Relaxed structures: amorphous SiO2/HfO2 with an oxide layer of 50% Ca and 50% Ge

Each slab has the added oxide between SiO2 below and HfO2 above. Learned potentials melted, quenched and relaxed it. DFT then relaxed only its middle, for up to 12 steps.

A slab (Ca4Ge4Hf24O108Si24), relaxed in r2SCAN:
164
Lattice="10.5 0 0 0 10.5 0 0 0 29" pbc="T T F"
O 8.038 7.598 5.328
O 1.297 8.131 5.413
O 9.515 9.741 5.35
O 1.614 5.299 5.53
O 1.598 0.231 5.578
O 8.597 4.931 5.713
O 2.584 2.646 5.827
O 6.602 9.758 5.807
Si 0.568 9.525 5.911
Si 8.099 9.102 5.957
O 4.185 0.449 6.288
O 0.085 3.268 6.325
Si 1.607 3.85 6.335
Si 8.619 6.443 6.292
Si 1.216 6.733 6.254
Si 2.69 1.112 6.41
O 10.165 6.702 6.693
Si 9.147 3.828 6.789
Si 5.559 10.349 6.946
O 7.977 2.748 6.955
O 0.426 9.484 7.537
O 2.138 6.81 7.589
O 8.351 9.051 7.569
O 6.371 1.012 7.694
O 7.773 6.522 7.664
O 2.039 4.202 7.854
O 2.243 1.185 7.98
O 9.152 0.88 8.155
Si 7.746 1.691 8.15
O 5.19 9.317 8.178
O 9.245 4.48 8.297
Si 9.56 9.828 8.325
Si 2.451 5.575 8.602
Si 8.066 5.465 8.845
O 4.051 5.562 8.847
O 6.657 4.666 8.924
Si 2.651 1.153 9.54
O 4.251 0.832 9.653
O 7.552 2.092 9.707
Si 4.999 9.887 9.677
Si 5.255 4.956 9.792
O 9.69 9.508 9.9
O 1.631 5.822 9.958
O 8.46 6.32 10.121
O 2.122 2.419 10.294
O 1.959 10.304 10.256
O 6.438 10.205 10.353
O 4.126 8.846 10.543
O 4.764 3.6 10.576
Si 7.107 1.071 10.896
O 5.619 6.015 11.001
Si 2.726 9.279 11.275
Ca 0.515 1.859 11.493
Si 1.426 6.379 11.45
Si 9.421 9.705 11.507
Si 8.812 6.728 11.63
O 1.916 7.914 11.585
O 8.435 0.557 11.676
O 10.346 6.273 11.824
O 6.284 1.924 11.947
O 8.688 8.312 11.939
Si 5.058 2.976 12.065
O 0.086 10.281 12.416
O 2.182 5.361 12.486
Si 6.082 5.752 12.548
O 7.772 5.857 12.563
O 3.113 10.085 12.616
O 3.91 2.116 12.865
O 5.628 4.23 12.928
O 0.009 3.346 13.116
Si 3.835 0.632 13.621
Ge 1.085 4.596 13.668
O 5.553 6.735 13.685
O 5.34 0.127 13.939
Ca 9.262 1.215 14.099
O 0.422 5.956 14.522
Ca 8.802 5.048 14.718
O 2.932 0.62 14.972
O 8.061 2.783 14.993
O 2.066 3.933 15.035
O 7.998 10.15 15.084
O 8.101 7.21 15.284
Ge 6.331 0.011 15.399
O 0.589 9.27 15.433
O 0.476 1.647 15.602
Ca 2.462 6.464 15.618
Hf 6.178 6.785 15.633
O 6.63 4.718 15.769
Ge 1.491 0.186 15.908
O 5.886 1.717 16.063
Si 6.938 3.114 16.069
O 5.702 8.964 16.08
Ge 0.951 3.221 16.241
Hf 9.326 8.571 16.23
O 10.02 4.207 16.511
O 4.461 6.208 16.507
O 1.741 0.314 17.57
O 1.64 6.65 17.634
O 9.121 9.829 17.604
O 7.162 3.097 17.692
O 9.452 7.047 17.654
O 1.607 3.661 17.788
O 6.657 7.046 17.788
O 6.726 0.132 18.076
O 4.49 3.587 18.078
Hf 0.088 5.426 18.092
Hf 5.553 8.906 18.195
Hf 5.348 1.699 18.378
Hf 5.091 5.531 18.411
O 4.207 10.361 18.367
O 4.217 7.537 18.811
O 9.04 5.114 19.348
Hf 2.432 0.237 19.438
Hf 8.066 7.035 19.429
Hf 8.324 10.344 19.399
O 9.096 1.718 19.479
Hf 8.037 3.313 19.544
Hf 2.754 3.466 19.495
Hf 2.425 7.033 19.479
O 3.831 1.803 19.733
O 3.646 5.308 19.739
O 1.153 5.342 19.879
O 6.527 5.315 19.851
O 9.153 8.599 19.899
O 6.629 8.727 19.879
O 1.672 8.859 19.883
O 1.368 1.866 19.951
O 6.47 2.001 19.974
O 2.474 0.049 21.58
O 7.725 0.049 21.584
O 2.472 3.549 21.582
O 7.724 3.549 21.586
O 2.475 7.049 21.578
O 7.726 7.048 21.584
O 5.197 0.049 21.776
O 10.446 0.049 21.772
O 5.194 3.547 21.776
O 10.445 3.55 21.776
O 5.199 7.048 21.775
O 10.446 7.049 21.776
Hf 1.06 1.8 22.063
Hf 6.312 1.799 22.068
Hf 1.06 5.3 22.062
Hf 6.311 5.297 22.067
Hf 1.062 8.799 22.061
Hf 6.313 8.798 22.066
Hf 3.725 0.047 23.166
Hf 8.977 0.047 23.167
Hf 3.724 3.546 23.166
Hf 8.975 3.548 23.17
Hf 3.725 7.048 23.163
Hf 8.976 7.049 23.169
O 2.429 1.8 23.538
O 7.681 1.801 23.543
O 2.428 5.303 23.537
O 7.679 5.3 23.542
O 2.43 8.802 23.536
O 7.68 8.801 23.541
O 4.871 1.798 23.593
O 10.123 1.797 23.59
O 4.87 5.296 23.588
O 10.122 5.299 23.591
O 4.871 8.797 23.589
O 10.123 8.799 23.589

A slab (Ca4Ge4Hf24O108Si24), relaxed in r2SCAN:
164
Lattice="10.5 0 0 0 10.5 0 0 0 29" pbc="T T F"
O 6.117 7.909 5.328
O 3.55 8.438 5.267
O 8.722 7.001 5.499
O 0.806 8.001 5.461
O 2.307 5.9 5.708
O 5.354 0.035 5.926
Si 2.321 7.546 5.889
O 6.654 5.325 5.969
Si 4.986 8.916 5.953
Si 7.18 6.887 6.059
O 6.625 2.439 6.33
Si 10.06 7.42 6.365
O 7.717 10.283 6.795
Si 6.469 0.862 6.851
O 0.992 3.598 6.902
Si 6.401 3.985 6.912
Si 1.484 5.181 6.956
O 0.138 6.085 7.126
O 9.618 8.591 7.417
O 4.889 4.062 7.481
O 7.299 7.582 7.545
O 2.421 7.739 7.504
O 4.834 8.659 7.56
Si 8.091 9.01 7.782
O 7.447 4.266 8.111
Si 1.266 2.675 8.237
O 2.571 5.163 8.182
O 0.709 1.144 8.349
O 2.777 10.134 8.347
O 2.889 2.609 8.428
Si 3.432 8.661 8.354
O 6.251 1.048 8.476
Si 3.678 4.028 8.548
Si 1.557 0.106 9.285
O 7.943 9.663 9.263
O 0.788 3.378 9.613
Si 7.726 4.242 9.677
Si 6.765 0.178 9.792
O 3.648 8.235 9.928
O 0.871 9.279 9.897
O 8.809 3.106 10.026
O 4.005 4.48 10.034
O 8.321 5.687 10.115
O 5.7 9.652 10.401
O 2.074 0.988 10.545
O 6.394 3.905 10.5
O 4.527 2.021 10.817
Si 10.222 3.25 10.804
O 7.196 1.161 11.018
Si 4.92 3.595 11.001
O 10.063 7.378 11.109
Si 4.502 8.903 11.183
Si 9.346 5.983 11.337
Si 0.442 8.725 11.385
Si 3.332 1.167 11.524
O 10.314 4.699 11.531
O 10.333 2.043 11.883
O 9.944 9.903 11.896
O 3.75 10.166 11.954
O 4.891 7.862 12.334
Si 7.215 1.713 12.549
O 4.543 4.061 12.48
O 1.568 8.41 12.483
O 7.644 3.282 12.675
O 8.465 5.968 12.716
Si 9.903 0.75 12.773
O 2.861 1.988 12.841
Ca 2.927 6.596 13.104
O 8.359 0.862 13.306
O 5.814 1.438 13.315
Si 3.285 3.482 13.416
O 2.183 4.574 13.491
Si 8.048 4.598 13.56
Ca 6.71 7.62 13.879
O 6.673 5.232 14.145
O 0.132 0.495 14.184
Ca 1.977 9.752 14.418
O 9.202 4.16 14.58
O 4.152 3.136 14.78
O 4.297 6.051 14.919
Ge 5.198 1.558 14.966
O 8.185 8.842 15.08
O 3.809 0.447 15.365
Hf 5.597 4.587 15.679
O 2.52 7.923 15.695
Hf 9.207 10.314 15.689
O 6.21 0.266 15.901
O 8.598 1.828 16.08
O 6.02 2.627 16.13
Ge 9.026 3.578 16.27
Ge 3.953 7.026 16.329
O 5.183 8.354 16.32
O 0.393 9.485 16.393
O 7.513 4.604 16.499
Ge 4.662 10.032 16.677
O 0.114 3.884 16.973
O 5.391 5.855 17.247
Hf 7.049 1.516 17.647
Hf 1.457 8.383 17.632
O 3.177 9.674 17.732
O 3 6.663 17.843
O 8.391 10.316 17.751
O 3.047 3.624 17.861
O 0.458 6.626 17.901
Ca 7.01 8.409 17.957
O 8.352 3.146 18.145
Hf 1.464 4.847 18.127
O 5.482 0.138 18.231
O 8.114 6.522 18.232
Hf 6.966 4.812 18.553
O 5.871 2.896 18.666
O 0.145 8.713 19.179
O 5.287 8.263 19.426
O 0.113 1.349 19.47
Hf 4.074 3.278 19.496
Hf 9.541 6.776 19.515
O 0.16 4.72 19.624
Hf 4.141 6.655 19.643
Hf 4.047 9.953 19.622
Hf 9.386 10.255 19.601
Hf 9.583 2.994 19.713
O 5.364 5.089 19.792
O 3.362 1.389 19.983
O 8.036 1.365 20.028
O 2.775 4.976 20.029
O 2.788 8.38 20.049
O 8.177 4.851 20.143
O 8.261 8.443 20.058
O 4.037 3.159 21.715
O 9.287 3.156 21.714
O 4.038 6.647 21.714
O 9.287 6.653 21.713
O 4.041 10.148 21.709
O 9.293 10.15 21.713
O 1.508 3.151 21.904
O 6.758 3.153 21.908
O 1.509 6.65 21.905
O 6.759 6.651 21.91
O 6.764 10.149 21.902
O 1.513 10.151 21.912
Hf 2.624 1.403 22.194
Hf 7.876 1.403 22.19
Hf 2.628 4.902 22.196
Hf 7.877 4.902 22.196
Hf 2.628 8.4 22.192
Hf 7.879 8.4 22.195
Hf 0.039 3.151 23.299
Hf 5.29 3.151 23.3
Hf 5.29 6.649 23.302
Hf 0.041 6.65 23.299
Hf 5.293 10.148 23.294
Hf 0.04 10.15 23.301
O 1.184 1.403 23.723
O 3.993 1.403 23.665
O 6.434 1.398 23.715
O 9.241 1.405 23.666
O 1.188 4.899 23.722
O 3.994 4.908 23.674
O 6.438 4.898 23.726
O 9.245 4.908 23.672
O 1.189 8.399 23.721
O 3.997 8.402 23.664
O 6.439 8.403 23.722
O 9.247 8.403 23.671

A slab (Ca4Ge4Hf24O108Si24), relaxed in r2SCAN:
164
Lattice="10.5 0 0 0 10.5 0 0 0 29" pbc="T T F"
O 10.174 3.996 5.327
O 0.719 6.55 5.394
O 10.313 9.225 5.487
O 7.575 3.194 5.628
O 9.475 1.37 5.718
O 2.319 4.42 5.705
O 6.128 1.006 5.804
Si 9.132 2.937 6.035
O 4.923 3.544 5.979
Si 0.816 5 5.959
Si 0.765 8.012 6.098
O 4.152 6.164 6.247
O 2.261 8.677 6.158
Si 6.217 2.586 6.306
Si 10.264 0.127 6.371
O 5.412 8.695 6.381
Si 3.755 4.588 6.478
O 3.888 0.28 6.558
O 1.303 0.606 6.587
Si 5.433 10.312 6.699
Si 2.505 10.096 6.96
Si 4.936 7.294 7.124
O 9.269 3.171 7.639
O 0.504 5.069 7.557
O 6.242 6.45 7.571
O 0.287 7.834 7.642
O 9.679 10.195 7.834
O 6.409 2.52 7.931
O 3.454 4.271 8.041
O 8.171 8.088 7.992
O 6.099 10.469 8.181
Si 9.75 4.507 8.424
O 4.032 7.667 8.428
Si 9.619 8.668 8.392
O 8.523 5.543 8.55
Si 7.463 6.754 8.563
O 2.544 9.824 8.552
Si 6.594 1.3 8.992
Si 3.228 8.69 9.453
Si 3.555 3.707 9.584
O 3.223 2.037 9.76
O 10.218 3.981 9.846
O 7.813 1.765 9.937
O 10.028 8.411 9.974
O 7.186 6.822 10.137
O 4.963 4.026 10.196
O 2.107 7.816 10.202
O 5.61 1.243 10.331
O 2.324 4.464 10.326
O 3.953 9.807 10.409
Si 4.04 0.926 10.64
Ca 6.936 4.488 10.752
Si 0.84 4.487 10.921
Si 0.664 7.638 10.927
O 0.337 6.054 11.092
O 5.555 8.001 11.549
Si 7.351 1.732 11.648
Si 7.014 7.333 11.697
O 7.881 0.238 11.861
O 8.102 3.095 12.037
O 3.698 1.147 12.242
O 0.658 3.626 12.24
O 8.176 8.299 12.286
O 0.605 8.155 12.462
O 7.12 5.969 12.551
O 3.155 8.55 12.631
Ca 1.191 1.524 12.842
O 6.128 1.817 12.804
Si 4.727 8.408 12.908
Si 8.522 9.761 12.928
O 10.046 10.361 13.21
Ca 9.288 4.579 13.33
O 5.384 9.844 13.283
Si 4.945 0.891 13.393
Ge 1.752 8.46 13.763
O 5.059 7.282 13.956
O 2.108 10.087 14.398
O 8.099 9.806 14.522
O 2.317 2.362 14.564
O 2.303 7.075 14.682
Hf 6.599 6.325 14.808
O 4.502 1.104 14.927
O 0.264 4.377 15.036
O 8.316 5.463 15.053
Ge 9.767 10.134 15.094
O 0.146 8.619 15.343
Ge 1.661 3.604 15.543
O 10.467 1.14 15.603
O 5.559 4.887 15.575
Hf 2.705 0.752 15.822
O 2.842 4.84 16.022
Si 2.517 6.432 16.103
O 6.518 7.76 16.193
Ca 9.508 4.845 16.783
O 1.468 2.672 17.072
O 1.273 6.681 17.111
O 3.74 6.821 17.165
O 9.269 10.025 17.3
O 1.404 10.149 17.317
O 3.929 10.321 17.313
O 3.983 2.852 17.442
Hf 5.006 4.753 17.401
O 9.094 6.902 17.463
Hf 10.496 8.313 17.575
O 6.426 10.247 17.58
O 9.05 2.737 17.7
Hf 5.447 8.385 17.678
Hf 10.497 1.273 17.75
Hf 5.424 1.446 17.997
O 6.406 3.416 18.049
O 6.137 6.198 18.242
Hf 2.554 3.145 18.958
Ge 7.912 3.074 19.036
O 1.444 4.796 19.014
Hf 2.508 6.521 19.021
Hf 7.896 6.717 19.016
Hf 2.662 10.024 18.97
Hf 7.979 10.096 18.968
O 1.447 8.282 19.088
O 1.59 1.352 19.182
O 6.775 8.425 19.209
O 7.026 1.474 19.303
O 8.598 4.739 19.321
O 3.954 4.847 19.325
O 3.986 8.308 19.374
O 9.305 8.394 19.443
O 9.497 0.971 19.495
O 4.163 1.203 19.489
O 2.875 3.046 21.083
O 8.126 3.048 21.088
O 2.866 6.532 21.086
O 8.116 6.532 21.088
O 2.873 10.035 21.085
O 8.126 10.035 21.086
O 0.149 3.037 21.278
O 5.4 3.041 21.28
O 0.143 6.534 21.282
O 5.392 6.54 21.287
O 0.15 10.032 21.274
O 5.396 10.037 21.281
Hf 4.285 1.29 21.569
Hf 9.536 1.284 21.568
Hf 4.279 4.788 21.573
Hf 9.526 4.784 21.573
Hf 4.279 8.287 21.573
Hf 9.531 8.283 21.57
Hf 1.617 3.037 22.666
Hf 6.868 3.04 22.67
Hf 1.612 6.532 22.669
Hf 6.863 6.537 22.673
Hf 1.616 10.032 22.665
Hf 6.866 10.037 22.667
O 2.907 1.289 23.034
O 8.159 1.289 23.034
O 2.903 4.786 23.044
O 8.153 4.788 23.049
O 2.904 8.285 23.041
O 8.156 8.285 23.039
O 0.468 1.282 23.093
O 5.719 1.288 23.096
O 0.462 4.784 23.099
O 5.712 4.788 23.102
O 0.464 8.285 23.098
O 5.714 8.292 23.103

A slab (Ca4Ge4Hf24O108Si24), relaxed in r2SCAN:
164
Lattice="10.5 0 0 0 10.5 0 0 0 29" pbc="T T F"
O 3.506 0.895 5.227
O 6.03 0.002 5.354
O 0.724 1.404 5.377
O 8.492 1.073 5.455
O 3.828 8.836 5.666
Si 4.524 10.298 5.89
Si 2.151 1.126 6.11
Si 9.848 1.529 6.234
O 1.508 7.546 6.228
Si 7.138 0.727 6.3
O 4.62 3.964 6.339
O 7.426 4.479 6.283
O 1.972 4.996 6.436
O 9.909 5.659 6.518
O 9.697 3.078 6.641
Si 2.565 8.672 6.71
O 1.912 10.171 6.832
O 6.497 2.115 6.871
Si 6.124 3.7 6.942
Si 0.924 6.165 6.902
O 2.488 2.455 7.006
Si 3.104 3.962 7.006
Si 8.919 4.444 6.989
O 4.598 0.019 7.528
O 9.974 0.565 7.548
O 7.571 10.186 7.484
O 3.237 8.404 8.185
Si 8.942 10.105 8.366
O 6.092 4.233 8.486
O 3.309 4.565 8.472
O 0.801 6.593 8.471
O 8.658 4.427 8.608
O 9.435 8.549 8.6
Si 4.135 9.627 8.813
O 5.646 9.291 9.315
Si 4.674 4.214 9.411
Si 0.052 7.716 9.422
O 3.363 0.214 9.783
O 8.687 10.493 9.878
O 4.55 2.688 10.002
Si 9.255 3.928 10.064
O 0.36 4.334 10.092
O 0.917 8.874 10.178
O 9.332 2.337 10.343
O 4.693 5.372 10.593
O 10.175 6.741 10.687
Si 4.068 1.313 10.806
O 2.29 6.24 10.887
O 4.348 8.088 10.862
Si 5.566 9.229 10.921
Si 0.802 5.606 11.012
Si 9.256 0.894 11.056
Si 3.843 6.602 11.283
O 5.293 0.337 11.362
O 8.459 4.445 11.399
O 0.352 0.55 11.516
O 6.878 8.866 11.725
Si 0.849 9.453 11.693
O 3.273 1.804 12.103
O 8.304 0.613 12.298
O 2.268 9.134 12.404
O 0.696 4.872 12.471
Ca 1.308 2.547 12.688
O 10.219 8.835 12.664
O 3.868 6.887 12.905
Si 8.3 4.135 13.02
Ge 7.039 9.947 13.17
O 9.404 2.862 13.434
Si 2.802 8.029 13.512
O 6.893 3.642 13.582
O 5.351 9.647 13.742
O 8.686 5.541 13.807
O 1.604 7.023 13.894
Ca 5.152 1.903 13.965
Ge 1.352 5.324 14.069
O 7.984 8.849 14.121
Si 9.568 9.064 14.143
O 7.117 0.883 14.347
O 2.48 4.061 14.31
Ge 8.743 1.524 14.513
O 9.901 0.132 14.592
O 3.129 8.882 14.824
Si 9.37 6.253 15.126
O 9.957 7.79 15.069
O 0.182 5.29 15.35
Ge 4.777 9.25 15.399
O 5.055 2.971 15.875
Ca 7.028 4.15 15.952
O 4.977 0.315 16.142
O 8.62 2.322 16.056
Ca 3.754 4.691 16.137
O 5.148 7.733 16.145
O 8.329 6.185 16.34
Hf 4.813 1.835 17.56
O 5.9 5.34 17.567
O 3.16 5.993 17.849
O 3.07 0.771 17.91
O 10.412 0.799 17.949
O 3.188 3.279 17.866
O 6.785 2.803 17.991
O 10.404 3.317 18.017
O 10.438 6.045 18.039
O 10.337 8.507 17.982
Hf 8.755 2.073 18.125
Hf 4.98 7.176 18.142
Hf 8.707 7.194 18.146
O 6.862 8.173 18.116
O 3.239 8.484 18.062
Hf 1.523 1.947 18.453
Hf 1.56 7.214 18.452
O 5.29 0.375 19.051
O 8.315 0.39 19.196
O 8.308 5.649 19.349
Hf 6.544 4.424 19.371
Hf 3.346 9.905 19.443
Hf 3.308 4.611 19.516
Hf 10.262 4.646 19.504
Hf 6.78 9.606 19.544
Hf 10.275 9.871 19.455
O 4.982 5.792 19.791
O 1.537 0.501 19.862
O 4.927 3.199 19.895
O 8.596 3.19 19.895
O 1.585 5.776 19.865
O 4.996 8.485 19.946
O 1.553 3.255 19.99
O 8.633 8.447 19.963
O 1.503 8.516 19.977
O 3.263 4.378 21.607
O 6.768 4.377 21.602
O 10.278 4.377 21.607
O 3.272 9.626 21.614
O 6.775 9.627 21.616
O 10.276 9.628 21.61
O 3.274 1.85 21.807
O 6.779 1.852 21.804
O 10.277 1.851 21.809
O 3.27 7.102 21.808
O 6.772 7.101 21.799
O 10.271 7.102 21.802
Hf 1.525 2.968 22.095
Hf 5.025 2.967 22.088
Hf 8.528 2.966 22.091
Hf 1.521 8.219 22.095
Hf 5.022 8.219 22.098
Hf 8.523 8.219 22.094
Hf 3.276 0.381 23.198
Hf 6.777 0.384 23.198
Hf 10.277 0.38 23.198
Hf 3.268 5.629 23.192
Hf 6.77 5.631 23.187
Hf 10.271 5.633 23.192
O 1.528 1.53 23.625
O 5.029 1.531 23.618
O 8.526 1.531 23.625
O 1.521 4.339 23.569
O 5.018 4.338 23.557
O 8.521 4.34 23.558
O 1.517 6.781 23.622
O 5.023 6.778 23.62
O 8.518 6.781 23.619
O 1.523 9.588 23.57
O 5.025 9.589 23.571
O 8.53 9.588 23.568

A slab (Ca4Ge4Hf24O108Si24), relaxed in r2SCAN:
164
Lattice="10.5 0 0 0 10.5 0 0 0 29" pbc="T T F"
O 4.682 3.587 5.346
O 3.889 1.062 5.43
O 5.248 6.187 5.423
O 7.399 4.626 5.458
O 4.439 8.883 5.52
O 2.062 2.992 5.783
Si 5.783 4.693 5.841
O 0.279 1.008 5.862
O 9.86 3.636 6.034
Si 3.622 2.554 6.069
O 8.658 9.953 6.119
O 9.553 6.292 6.192
Si 5.192 7.603 6.218
Si 4.602 10.347 6.227
O 6.201 0.14 6.395
Si 0.587 2.57 6.354
Si 8.778 4.847 6.358
O 6.732 8.081 6.495
O 0.325 8.695 6.629
Si 10.162 10.208 6.66
Si 7.301 9.563 6.897
Si 10.303 7.266 7.283
O 5.727 4.439 7.434
O 4.367 7.405 7.588
O 3.867 2.398 7.689
O 4.069 10.345 7.772
O 8.222 4.952 7.905
O 1.017 6.368 7.899
O 0.714 2.523 7.97
O 10.142 0.188 8.214
O 9.318 7.638 8.527
O 7.586 9.566 8.5
Si 6.739 4.906 8.591
Si 4.22 1.172 8.714
Si 10.347 1.604 8.981
O 8.887 2.307 9.09
Si 4.479 6.776 9.062
O 5.992 6.196 9.207
O 3.196 5.806 9.26
O 5.713 1.073 9.4
Si 1.737 6.521 9.364
Si 8.539 8.669 9.449
O 1.958 8.119 9.735
O 6.849 3.831 9.775
O 3.254 1.414 9.986
O 4.468 7.893 10.243
O 9.715 9.374 10.325
Si 8.156 3.047 10.355
O 0.263 1.336 10.463
O 7.692 7.999 10.673
O 1.058 5.934 10.761
Si 3.109 8.49 10.876
Si 6.135 1.023 10.961
O 9.113 3.949 11.202
O 7.501 1.811 11.258
O 3.333 9.961 11.347
O 6.332 10.011 11.573
Si 3.366 1.088 11.691
O 4.941 1.619 11.907
Si 10.062 9.151 11.862
Si 0.667 1.205 11.973
O 2.009 2.124 11.991
Si 7.308 8.83 12.01
Si 1.279 6.729 12.195
O 2.622 7.6 12.167
O 0.776 10.098 12.28
O 10.402 7.646 12.371
O 8.694 9.542 12.683
Ca 10.492 3.931 12.788
O 10.299 1.736 13.199
O 7.012 7.734 13.163
O 3.155 0.764 13.396
O 1.187 5.785 13.479
O 4.738 3.97 14.151
Ca 5.161 1.353 14.336
Ca 9.005 6.603 14.331
O 8.991 4.368 14.424
Ca 8.774 0.554 14.608
O 6.299 9.796 14.598
Hf 1.898 1.749 14.663
O 5.157 7.141 14.746
Si 6.396 8.215 14.662
O 1.456 3.692 14.839
Ge 4.944 5.396 14.989
O 7.2 2.065 15.303
Ge 1.548 5.35 15.406
Ge 7.803 3.723 15.476
O 6.752 5.168 15.631
O 0.293 1.012 15.663
O 7.553 7.739 15.749
O 3.44 1.537 15.796
O 3.247 5.861 15.767
O 0.272 6.601 15.772
O 8.371 3.294 17.126
O 1.338 5.063 17.298
O 8.754 0.415 17.436
O 5.21 7.928 17.398
O 5.394 0.239 17.475
O 5.305 2.734 17.45
O 5.228 5.436 17.527
Hf 6.912 6.681 17.477
O 1.822 2.521 17.551
O 8.901 5.914 17.55
O 1.878 10.479 17.567
Hf 0.26 1.274 17.657
Hf 6.988 1.609 17.721
Ge 0.145 6.58 17.682
O 1.763 7.514 17.745
Hf 3.625 1.478 17.784
Hf 3.617 6.732 17.805
O 10.154 8.194 18.494
O 7.228 8.25 18.777
Hf 8.768 4.281 18.928
Hf 5.322 9.354 18.912
O 10.334 2.927 18.985
Hf 1.701 3.957 18.979
Hf 5.296 4.049 18.996
Hf 1.773 9.166 18.99
Hf 8.741 9.543 18.989
O 3.594 8.216 19.243
O 7.104 2.95 19.251
O 3.545 2.968 19.252
O 7.02 5.513 19.348
O 0.068 0.111 19.425
O 3.606 0.188 19.439
O 7.029 0.258 19.43
O 0.094 5.542 19.394
O 3.414 5.467 19.375
O 1.781 4.326 21.081
O 5.279 4.326 21.08
O 8.775 4.328 21.083
O 1.79 9.576 21.077
O 5.291 9.576 21.081
O 8.786 9.578 21.077
O 1.783 1.605 21.27
O 5.284 1.604 21.277
O 8.783 1.608 21.274
O 1.784 6.855 21.274
O 5.286 6.855 21.277
O 8.785 6.856 21.276
Hf 0.033 0.493 21.556
Hf 3.533 0.491 21.56
Hf 7.034 0.491 21.564
Hf 0.033 5.742 21.563
Hf 3.534 5.742 21.561
Hf 7.033 5.741 21.565
Hf 1.781 3.077 22.664
Hf 5.28 3.079 22.666
Hf 8.78 3.078 22.667
Hf 1.787 8.329 22.662
Hf 5.288 8.329 22.667
Hf 8.787 8.329 22.664
O 0.026 4.373 23.037
O 3.529 4.376 23.038
O 7.024 4.373 23.041
O 0.036 9.625 23.029
O 3.538 9.627 23.038
O 7.039 9.625 23.04
O 0.033 1.93 23.087
O 3.528 1.934 23.086
O 7.032 1.931 23.091
O 0.037 7.183 23.091
O 3.536 7.185 23.086
O 7.038 7.181 23.092

A slab (Ca4Ge4Hf24O108Si24), relaxed in r2SCAN:
164
Lattice="10.5 0 0 0 10.5 0 0 0 29" pbc="T T F"
O 6.951 3.549 5.292
O 6.337 0.711 5.362
O 8.089 6.135 5.617
O 4.456 2.57 5.662
O 9.718 8.455 5.674
Si 6.037 2.273 5.803
O 7.079 8.586 5.844
O 1.895 8.942 5.826
O 0.237 0.528 5.969
Si 8.378 7.651 6.209
O 2.039 2.406 6.299
Si 7.242 4.876 6.264
Si 0.393 9.435 6.268
O 4.548 9.423 6.333
Si 6.135 9.835 6.283
O 3.613 6.975 6.353
O 5.799 5.492 6.658
Si 3.227 8.515 6.681
O 9.952 2.892 6.79
Si 0.662 1.818 6.875
Si 3.451 2.865 6.918
O 3.433 4.455 7.2
Si 4.321 5.8 7.224
O 6.229 2.314 7.401
O 8.01 4.345 7.609
O 8.595 7.397 7.797
O 6.647 10.227 7.78
O 0.296 9.447 7.881
Si 8.977 3.139 8.072
O 3.767 2.085 8.335
O 2.76 8.645 8.255
Si 6.831 1.205 8.401
O 0.946 1.65 8.486
O 8.358 1.677 8.504
O 4.397 6.359 8.72
Si 1.286 8.733 8.942
O 0.512 7.299 9.119
Si 9.329 7.723 9.281
O 9.831 3.527 9.397
Si 4.569 2.281 9.715
Si 0.697 2.706 9.667
O 5.968 1.391 9.771
O 4.99 3.846 9.772
O 9.035 9.204 9.809
O 1.897 3.773 9.886
Si 4.7 5.431 10.046
O 1.62 9.511 10.335
O 8.863 6.774 10.558
O 3.588 1.674 10.848
O 5.916 6.066 10.86
O 0.733 1.798 11.007
O 3.487 5.428 11.115
Si 2.21 4.49 11.325
Ca 8.327 10.44 11.433
O 1.03 5.514 11.613
Si 2.215 1.725 11.725
O 3.919 9.105 11.734
Si 2.322 9.355 11.795
Si 8.683 7.066 12.146
O 2.337 3.226 12.42
Si 6.007 6.014 12.489
O 1.566 8.11 12.496
O 2.129 0.336 12.552
O 8.339 8.562 12.6
O 7.616 5.982 12.738
Si 1.036 6.622 12.822
O 6.259 9.824 12.919
O 9.94 6.616 13.076
O 5.356 7.343 13.091
Si 4.865 8.918 13.071
O 5.396 4.679 13.168
O 7.66 2.837 13.304
O 8.876 0.124 13.979
Ca 9.299 4.29 13.951
O 1.771 5.866 14.009
Ge 6.413 3.613 14.161
Ge 7.518 9.435 14.188
O 10.472 2.405 14.346
O 4.137 9.224 14.42
Si 9.75 1.124 14.983
O 5.22 2.583 14.992
O 7.53 7.985 15.206
Ca 2.112 2.26 15.317
O 7.285 4.7 15.272
O 0.641 0.293 15.457
O 0.504 7.922 15.535
O 6.586 10.415 15.527
O 9.8 5.536 15.871
Hf 1.286 6.058 15.931
Ge 5.545 1.218 16.052
Ca 5.076 8.307 16.2
O 8.927 1.377 16.342
O 2.266 4.257 16.321
Hf 7.94 6.27 16.302
Ge 0.529 9.343 16.43
O 3.901 0.78 16.537
O 2.916 7.139 16.555
O 6.064 6.404 17.163
O 6.435 1.696 17.543
O 9.611 9.351 17.49
O 1.668 9.501 17.817
Hf 8.142 0.334 17.863
O 1.565 2.187 17.908
O 6.879 9.337 17.894
O 1.153 5.903 18.175
Hf 2.668 4.125 18.264
O 8.276 5.887 18.324
Hf 2.956 0.694 18.384
O 4.233 8.749 18.419
O 4.033 2.722 18.542
Hf 2.914 7.286 18.479
O 4.012 5.632 18.861
Hf 6.261 5.867 19.044
O 9.591 0.642 19.302
Hf 5.726 2.223 19.461
Hf 0.245 2.321 19.531
O 9.535 3.824 19.453
Hf 10.059 5.773 19.464
Hf 0.196 9.273 19.496
Hf 5.772 9.38 19.5
O 4.466 0.534 19.648
O 6.581 4.011 19.83
O 9.6 7.694 19.752
O 7.003 0.61 19.88
O 1.623 0.542 19.977
O 1.637 3.928 19.967
O 6.576 7.567 19.992
O 1.72 7.871 19.975
O 0.391 2.326 21.597
O 5.64 2.327 21.604
O 0.391 5.827 21.598
O 5.641 5.826 21.604
O 0.392 9.326 21.599
O 5.642 9.326 21.603
O 2.919 2.322 21.799
O 8.167 2.322 21.799
O 2.919 5.822 21.797
O 8.168 5.823 21.798
O 2.92 9.322 21.795
O 8.169 9.321 21.799
Hf 1.807 0.572 22.082
Hf 7.056 0.571 22.088
Hf 1.806 4.072 22.082
Hf 7.055 4.072 22.087
Hf 1.806 7.572 22.081
Hf 7.055 7.572 22.087
Hf 4.392 2.32 23.188
Hf 9.644 2.321 23.183
Hf 4.391 5.821 23.188
Hf 9.643 5.821 23.184
Hf 4.391 9.32 23.186
Hf 9.644 9.32 23.185
O 0.438 0.575 23.555
O 3.247 0.571 23.61
O 5.687 0.574 23.56
O 8.499 0.571 23.611
O 0.438 4.073 23.554
O 3.246 4.072 23.61
O 5.687 4.074 23.561
O 8.498 4.072 23.61
O 0.439 7.574 23.556
O 3.246 7.571 23.609
O 5.687 7.575 23.561
O 8.498 7.571 23.612
